Relaxed point defects in AgCd2AlTe4 (I-4)

Each is one defect in a periodic cell, named by the atoms that it adds and removes. Nearby atoms may have rearranged, and its site needn't be the most stable one. Unless it was free, the lattice is the bulk crystal's, which may come from another functional.

Al in place of one Ag atom (Ag5Al7Cd12Te24, charge +2), relaxed in r2SCAN:
48
Lattice="3.204 -9.6119 -6.4135 3.204 9.6119 -6.4135 9.6119 -3.204 6.4135" pbc="T T T"
Cd 6.498 -3.228 -9.625
Al 9.61 -0.081 -9.614
Cd 6.321 3.257 -9.617
Te 4.691 -4.82 -8.085
Te 4.711 1.525 -8.073
Te 8.103 -1.529 -8.042
Cd 6.422 -6.364 -6.504
Al 3.208 -9.607 -6.413
Ag 9.548 -3.247 -6.392
Cd 6.386 -0.003 -6.364
Ag 3.211 3.174 -6.42
Cd 12.746 0.055 -6.337
Cd 6.461 6.377 -6.331
Te 4.818 -8.174 -4.852
Te 14.412 -4.644 -4.863
Te 11.244 -1.73 -4.792
Te 7.945 1.722 -4.768
Te 4.883 4.651 -4.775
Te 7.885 -4.73 -4.745
Te 4.84 -1.719 -4.737
Cd 9.618 -6.406 -3.22
Al 6.387 -3.202 -3.204
Al 12.819 -3.123 -3.237
Cd 9.574 -0.012 -3.211
Cd 3.26 0.073 -3.202
Al 6.425 3.188 -3.207
Al 12.719 3.227 -3.202
Cd 9.592 6.321 -3.194
Te 7.875 -8.096 -1.697
Te 4.884 -4.741 -1.674
Te 11.377 -4.727 -1.728
Te 7.888 -1.695 -1.651
Te 11.334 1.638 -1.655
Te 11.385 -11.185 -1.551
Te 1.437 -1.608 -1.554
Te 4.964 1.67 -1.615
Te 7.87 4.722 -1.615
Cd 9.639 -3.223 -0.059
Cd 9.588 3.135 -0.054
Ag 6.392 -6.418 -0.033
Ag 12.803 -6.369 -0.012
Ag 6.464 -0.005 0.015
Te 8.069 -4.907 1.612
Te 11.153 -1.521 1.639
Te 11.111 -7.81 1.659
Te 4.79 -1.488 1.676
Te 8.118 1.456 1.699
Al 9.706 -0.008 3.201

Al in place of one Ag atom (Ag5Al7Cd12Te24, charge +1, atomic moments summing to 0.5 μB), relaxed in r2SCAN:
48
Lattice="3.204 -9.6119 -6.4135 3.204 9.6119 -6.4135 9.6119 -3.204 6.4135" pbc="T T T"
Cd 6.457 -3.251 -9.592
Al 9.603 -0.059 -9.636
Cd 6.333 3.214 -9.633
Te 4.677 -4.857 -8.058
Te 8.125 -1.535 -8.059
Te 4.696 1.521 -8.055
Cd 6.405 -6.411 -6.478
Ag 9.571 -3.232 -6.388
Cd 6.418 0.002 -6.396
Cd 12.74 0.029 -6.374
Ag 3.207 3.193 -6.419
Cd 6.48 6.359 -6.369
Te 4.817 -8.192 -4.836
Te 7.9 -4.727 -4.767
Te 4.885 -1.732 -4.778
Te 11.259 -1.737 -4.755
Te 7.951 1.726 -4.759
Te 4.889 4.67 -4.768
Te 14.348 -4.675 -4.7
Cd 3.279 0.053 -3.26
Cd 9.602 -6.407 -3.217
Al 6.403 -3.211 -3.218
Al 12.763 -3.182 -3.153
Cd 9.596 -0.001 -3.2
Al 6.432 3.207 -3.207
Al 12.782 3.211 -3.209
Cd 9.617 6.388 -3.183
Te 7.864 -8.091 -1.696
Te 4.911 -4.765 -1.695
Te 1.566 -1.667 -1.662
Te 7.881 -1.684 -1.656
Te 11.373 -11.101 -1.609
Te 11.288 -4.739 -1.635
Te 4.958 1.675 -1.643
Te 11.34 1.674 -1.647
Te 7.887 4.753 -1.637
Ag 6.402 -6.413 -0.017
Ag 12.8 -6.384 -0.005
Cd 9.589 -3.197 0.007
Ag 6.452 0.012 0.007
Cd 9.621 3.217 -0.033
Al 12.774 6.317 -0.049
Te 11.114 -7.862 1.641
Te 8.105 1.524 1.645
Te 8.064 -4.919 1.66
Te 4.778 -1.483 1.655
Te 11.142 -1.484 1.65
Al 9.649 0.041 3.172

Al in place of one Cd atom (Ag6Al7Cd11Te24, charge +1), relaxed in r2SCAN:
48
Lattice="3.204 -9.6119 -6.4135 3.204 9.6119 -6.4135 9.6119 -3.204 6.4135" pbc="T T T"
Cd 6.366 -3.206 -9.586
Al 9.597 0.051 -9.581
Te 4.675 -4.892 -8.049
Te 4.792 1.445 -7.96
Te 8.04 -1.442 -7.945
Cd 6.402 -6.416 -6.413
Ag 3.212 -3.19 -6.401
Ag 9.621 -3.202 -6.413
Al 6.409 0.003 -6.413
Ag 3.221 3.199 -6.415
Ag 9.567 3.201 -6.446
Te 4.968 -1.621 -4.875
Te 7.847 1.634 -4.872
Te 4.866 -8.134 -4.756
Te 7.949 -4.7 -4.772
Te 14.359 -4.7 -4.77
Te 4.855 4.726 -4.759
Te 11.344 -1.742 -4.746
Cd 3.252 -6.397 -3.185
Cd 9.624 -6.417 -3.206
Al 12.842 -3.258 -3.181
Al 6.461 -3.174 -3.245
Cd 3.187 0.041 -3.238
Cd 9.63 -0.036 -3.226
Al 6.351 3.191 -3.236
Cd 9.614 6.404 -3.204
Te 11.332 -11.148 -1.659
Te 4.934 -4.661 -1.682
Te 1.504 -1.67 -1.692
Te 7.888 -1.651 -1.652
Te 4.913 1.657 -1.657
Te 11.329 1.657 -1.676
Te 7.873 4.702 -1.688
Te 7.91 -8.075 -1.624
Te 11.322 -4.737 -1.633
Cd 9.647 -9.613 0.006
Cd 3.199 -3.174 -0.001
Cd 9.576 -3.219 0.007
Ag 0.012 -0.012 -0.026
Ag 6.375 -0.02 0.034
Cd 9.602 3.188 -0.008
Te 8.048 -4.956 1.639
Te 11.119 -1.48 1.621
Te 8.075 1.477 1.647
Te 11.173 -7.904 1.674
Te 4.686 -1.479 1.711
Al 9.612 -6.413 3.19
Al 9.605 -0.003 3.199

Cd in place of one Ag atom (Ag15Al16Cd33Te64, charge +1), relaxed in r2SCAN:
128
Lattice="12.8159 12.8159 0 -12.8159 12.8159 0 0 12.8159 12.8269" pbc="T T T"
Cd -3.201 9.611 0.002
Ag -6.393 12.807 0.005
Ag -0.003 12.81 0
Ag 6.389 12.814 0.002
Cd -3.201 16.009 0
Cd 3.199 16.01 0.001
Cd 9.572 16.054 0.043
Ag -6.407 19.223 0.001
Cd 3.235 22.385 0.041
Te -1.673 4.94 1.646
Te -4.736 7.896 1.647
Te -8.078 11.331 1.649
Te 1.671 14.302 1.65
Te 4.73 17.736 1.65
Te 1.668 20.693 1.647
Te 1.674 7.903 1.653
Te -1.675 11.331 1.652
Te 4.728 11.328 1.655
Te -11.115 14.347 1.675
Te -4.731 14.306 1.655
Te 8.07 14.303 1.651
Te -8.078 17.739 1.662
Te -1.677 17.731 1.655
Te -4.736 20.716 1.663
Te -1.701 24.115 1.674
Al -3.21 6.421 3.21
Al 3.202 6.419 3.204
Cd 0 9.618 3.204
Cd 6.398 9.613 3.209
Al -3.201 12.815 3.203
Al 3.2 12.818 3.202
Al 9.59 12.855 3.228
Cd -6.395 16.019 3.21
Cd 0.003 16.013 3.204
Cd 6.396 16.031 3.22
Cd 12.779 16.064 3.243
Al -3.2 19.218 3.205
Al 3.21 19.214 3.213
Cd 0.041 22.391 3.24
Cd 6.419 22.419 3.216
Al 3.225 25.6 3.227
Te -1.715 7.942 4.76
Te -4.692 11.295 4.76
Te 1.723 11.287 4.759
Te -1.72 14.348 4.76
Te 4.69 14.341 4.762
Te -8.132 14.351 4.753
Te -11.088 17.698 4.764
Te -4.685 17.7 4.766
Te 1.716 17.693 4.762
Te 8.13 17.698 4.76
Te -8.126 20.752 4.766
Te -1.724 20.759 4.761
Te 4.688 20.756 4.759
Te -4.68 24.101 4.753
Te 1.714 24.105 4.769
Te -1.713 27.166 4.768
Ag 3.201 9.606 6.413
Cd 0.001 12.812 6.393
Ag -3.204 16.014 6.415
Ag 3.211 16.018 6.409
Ag 9.608 16.022 6.42
Cd -6.408 19.218 6.415
Cd 0.002 19.22 6.413
Cd 6.407 19.22 6.413
Cd 12.813 19.222 6.415
Ag -3.207 22.422 6.417
Ag 3.206 22.417 6.421
Ag 9.601 22.42 6.404
Cd -6.406 25.63 6.413
Cd -0.002 25.628 6.436
Cd 6.407 25.628 6.415
Ag 3.204 28.83 6.417
Te -1.535 11.106 8.059
Te -4.879 14.54 8.069
Te 1.533 14.528 8.061
Te -7.935 17.507 8.064
Te -1.528 17.499 8.074
Te 4.88 17.506 8.068
Te -11.284 20.95 8.075
Te -4.881 20.94 8.067
Te 1.523 20.942 8.067
Te 7.936 20.945 8.068
Te -7.936 23.907 8.065
Te -1.532 23.913 8.068
Te 4.876 23.92 8.066
Te -4.876 27.347 8.068
Te 1.529 27.352 8.069
Te -1.525 30.324 8.065
Cd 3.255 12.854 9.588
Al 0.039 16.041 9.601
Al 6.421 16.027 9.616
Cd -3.199 19.23 9.623
Cd 3.217 19.236 9.611
Cd 9.603 19.212 9.61
Al -6.399 22.43 9.625
Al 0.001 22.432 9.624
Al 6.399 22.425 9.616
Al 12.781 22.411 9.599
Cd -3.197 25.632 9.627
Cd 3.2 25.631 9.626
Cd 9.573 25.594 9.592
Al -0.002 28.833 9.623
Al 6.4 28.835 9.624
Cd 3.203 32.03 9.622
Te -1.521 14.521 11.156
Te -4.92 17.554 11.169
Te 1.488 17.56 11.177
Te -7.898 20.901 11.166
Te -1.487 20.904 11.174
Te 4.922 20.903 11.178
Te -11.291 23.936 11.15
Te -4.916 23.959 11.175
Te 1.485 23.961 11.175
Te 7.88 23.961 11.184
Te -7.875 27.307 11.182
Te -1.484 27.307 11.176
Te 4.917 27.309 11.174
Te -4.919 30.368 11.18
Te 1.488 30.362 11.172
Te -1.483 33.71 11.177
Cd 0.002 12.819 12.826
Cd 3.245 16.058 12.788
Ag 0.003 19.236 12.824
Cd 3.198 22.428 12.825
Cd 9.576 22.385 12.79
Ag -0.006 32.015 12.824
Ag 6.401 32.036 12.825

Ag in place of one Cd atom (Ag17Al16Cd31Te64, charge -1), relaxed in r2SCAN:
128
Lattice="12.8159 12.8159 0 -12.8159 12.8159 0 0 12.8159 12.8269" pbc="T T T"
Cd -3.18 3.248 0.045
Ag -0.029 6.394 0.027
Cd -3.207 9.603 -0.001
Cd 3.198 9.6 0.012
Ag -12.792 12.826 0.018
Ag 6.415 12.817 0.005
Cd -9.641 15.979 0.047
Ag -6.416 19.219 0.006
Cd -3.198 22.436 0.01
Te -1.65 4.905 1.691
Te -4.743 7.906 1.653
Te 1.683 7.893 1.655
Te -8.076 11.322 1.655
Te -1.674 11.331 1.653
Te 4.733 11.333 1.653
Te -11.168 14.32 1.687
Te -4.736 14.308 1.654
Te 1.676 14.305 1.652
Te 8.085 14.302 1.655
Te -8.089 17.746 1.657
Te -1.679 17.741 1.653
Te 4.733 17.737 1.656
Te -4.733 20.716 1.652
Te 1.67 20.716 1.652
Te -1.686 24.156 1.65
Al -3.185 6.395 3.169
Cd -6.407 9.612 3.2
Cd 0.002 9.595 3.209
Al -9.633 12.833 3.17
Al -3.208 12.815 3.204
Al 3.209 12.817 3.209
Cd -6.427 16.021 3.21
Cd 0.001 16.022 3.208
Cd 6.431 16.024 3.211
Al -9.629 19.207 3.245
Al -3.209 19.229 3.208
Al 3.205 19.231 3.203
Cd -6.408 22.429 3.217
Cd -0.001 22.452 3.204
Al -3.189 25.656 3.24
Ag 0.001 28.827 3.208
Te -11.113 17.668 4.722
Te -1.701 27.188 4.725
Te -1.726 7.936 4.76
Te -4.69 11.291 4.762
Te 1.718 11.292 4.761
Te -8.131 14.337 4.76
Te -1.72 14.347 4.762
Te 4.692 14.353 4.761
Te -4.69 17.696 4.762
Te 1.72 17.702 4.762
Te 8.136 17.709 4.764
Te -8.119 20.766 4.762
Te -1.716 20.759 4.758
Te 4.691 20.754 4.761
Te -4.698 24.101 4.757
Te 1.725 24.109 4.759
Cd -6.419 12.818 6.405
Cd 0 12.812 6.421
Ag -9.625 16.041 6.39
Ag -3.207 16.017 6.424
Ag 3.203 16.019 6.424
Cd -12.778 19.187 6.364
Cd -6.417 19.221 6.413
Cd -0.001 19.226 6.419
Cd 6.417 19.214 6.404
Ag -9.616 22.421 6.419
Ag -3.208 22.427 6.414
Ag 3.2 22.43 6.408
Ag 9.612 22.421 6.412
Cd -6.402 25.629 6.415
Cd -0.044 25.652 6.369
Ag -3.19 28.806 6.392
Te -1.535 11.104 8.071
Te -4.884 14.528 8.072
Te 1.523 14.539 8.077
Te -7.938 17.501 8.065
Te -1.524 17.511 8.075
Te 4.881 17.518 8.072
Te -11.3 20.938 8.063
Te -4.881 20.94 8.069
Te 1.533 20.944 8.071
Te 7.934 20.943 8.069
Te -7.94 23.922 8.069
Te -1.523 23.919 8.065
Te 4.879 23.917 8.067
Te 1.528 27.346 8.051
Te -4.88 27.36 8.065
Te -1.532 30.331 8.052
Al 0.002 9.611 9.616
Cd -3.193 12.828 9.638
Al -6.408 16.025 9.621
Al -0.001 16.024 9.647
Al 6.406 16.017 9.621
Cd -9.614 19.225 9.607
Cd -3.202 19.226 9.632
Cd 3.196 19.215 9.638
Al -6.41 22.43 9.619
Al -0.004 22.431 9.619
Al 6.408 22.431 9.62
Cd -9.611 25.635 9.635
Cd -3.204 25.633 9.61
Cd 3.196 25.641 9.607
Al 0 28.838 9.593
Cd -3.195 32.032 9.61
Te -1.491 14.499 11.192
Te -4.922 17.546 11.174
Te 1.487 17.555 11.193
Te -7.9 20.902 11.17
Te -1.477 20.903 11.176
Te 4.922 20.905 11.174
Te -11.341 23.959 11.172
Te -4.922 23.962 11.172
Te 1.493 23.956 11.17
Te 7.895 23.959 11.173
Te -7.899 27.322 11.176
Te -1.485 27.316 11.165
Te 4.923 27.306 11.17
Te -4.925 30.373 11.171
Te 1.484 30.363 11.165
Te -1.492 33.722 11.17
Ag -6.41 19.222 12.825
Cd -9.614 22.433 12.825
Ag -6.416 25.633 12.823
Ag -0.001 25.629 12.818
Cd -3.209 28.833 12.82
Cd 3.206 28.834 12.821
Ag -0.003 32.037 12.819

One Ag vacancy (Ag15Al16Cd32Te64, charge -1), relaxed in r2SCAN:
127
Lattice="12.8159 12.8159 0 -12.8159 12.8159 0 0 12.8159 12.8269" pbc="T T T"
Ag -0.005 6.374 0.005
Cd 3.21 9.601 0.005
Ag -0.002 12.806 0
Cd -3.206 16.019 0.004
Ag -6.408 19.216 0.011
Ag 0.003 19.241 0.004
Cd -9.683 15.936 0.062
Cd -3.129 22.497 0.068
Te -1.565 24.307 1.543
Te -11.239 14.141 1.556
Te -8.104 17.72 1.636
Te -4.715 20.728 1.638
Te -1.673 4.886 1.656
Te -4.73 7.888 1.654
Te 1.675 7.886 1.651
Te -8.099 11.327 1.651
Te -1.678 11.326 1.655
Te 4.736 11.334 1.651
Te -4.737 14.301 1.65
Te 1.675 14.305 1.653
Te 8.104 14.304 1.65
Te -1.677 17.747 1.653
Te 4.729 17.744 1.656
Te 1.673 20.745 1.655
Cd -12.754 15.934 3.144
Cd -0.058 22.51 3.142
Al -3.187 6.389 3.195
Cd -6.416 9.62 3.193
Cd 0.006 9.604 3.21
Al -3.204 12.819 3.208
Al 3.206 12.815 3.208
Al -9.639 12.855 3.177
Cd -6.417 16.022 3.204
Cd -0.002 16.025 3.21
Cd 6.423 16.007 3.192
Al -9.608 19.211 3.205
Al -3.205 19.24 3.207
Al 3.193 19.245 3.195
Cd -6.397 22.424 3.205
Al -3.165 25.591 3.171
Te -11.103 17.676 4.74
Te -1.706 20.774 4.744
Te -1.713 7.929 4.761
Te -4.684 11.286 4.76
Te 1.718 11.291 4.762
Te -8.121 14.346 4.76
Te -1.712 14.342 4.765
Te 4.691 14.348 4.761
Te -4.689 17.699 4.754
Te 1.721 17.705 4.759
Te 8.129 17.696 4.758
Te -8.122 20.749 4.757
Te 4.695 20.753 4.761
Te -4.687 24.105 4.753
Te 1.727 24.105 4.75
Te -1.719 27.158 4.752
Ag -3.192 9.606 6.422
Cd -6.398 12.818 6.419
Cd 0.001 12.808 6.441
Ag -3.208 16.011 6.416
Ag 3.194 16.01 6.42
Cd -12.802 19.209 6.411
Cd -6.407 19.217 6.414
Cd -0.008 19.225 6.411
Cd 6.411 19.217 6.415
Ag -9.608 22.419 6.415
Ag -3.209 22.418 6.411
Ag 3.2 22.428 6.407
Cd -6.414 25.617 6.417
Cd 0.002 25.624 6.388
Ag -3.199 28.82 6.407
Ag 3.205 28.828 6.412
Te -1.524 11.09 8.078
Te -4.859 14.522 8.089
Te 1.525 14.54 8.078
Te -7.932 17.506 8.071
Te -1.534 17.509 8.069
Te 4.878 17.507 8.069
Te -11.285 20.942 8.073
Te -4.887 20.943 8.073
Te 1.53 20.942 8.07
Te 7.937 20.942 8.07
Te -7.959 23.927 8.087
Te -1.527 23.917 8.064
Te 4.886 23.912 8.068
Te 1.525 27.348 8.066
Te -4.887 27.352 8.067
Te -1.531 30.323 8.069
Al -6.391 16.021 9.621
Cd -9.603 19.23 9.625
Cd -3.209 19.215 9.624
Cd 3.194 19.208 9.639
Al -6.423 22.429 9.622
Al -0.002 22.428 9.62
Al 6.429 22.442 9.633
Cd -3.209 25.628 9.618
Cd 3.212 25.632 9.619
Al -6.425 28.824 9.632
Al 0.004 28.839 9.621
Cd -3.19 32.053 9.64
Cd -3.118 12.866 9.686
Al -0.043 15.99 9.651
Al -12.77 22.462 9.658
Cd -9.699 25.571 9.689
Te -4.902 17.53 11.191
Te 1.489 17.528 11.18
Te -7.909 20.921 11.192
Te -1.48 20.895 11.177
Te 4.93 20.903 11.172
Te -4.927 23.957 11.177
Te 1.492 23.955 11.176
Te 7.93 23.958 11.177
Te -7.924 27.305 11.171
Te -1.487 27.31 11.173
Te 4.932 27.309 11.175
Te -4.924 30.363 11.174
Te 1.486 30.371 11.18
Te -1.486 33.737 11.179
Te -1.33 14.39 11.271
Te -11.491 24.063 11.29
Cd -3.131 15.94 12.765
Ag -6.409 19.215 12.816
Cd -3.207 22.417 12.824
Cd -9.684 22.495 12.767
Ag -6.43 25.629 12.824
Ag 6.432 25.621 12.825
Cd 3.209 28.833 12.825
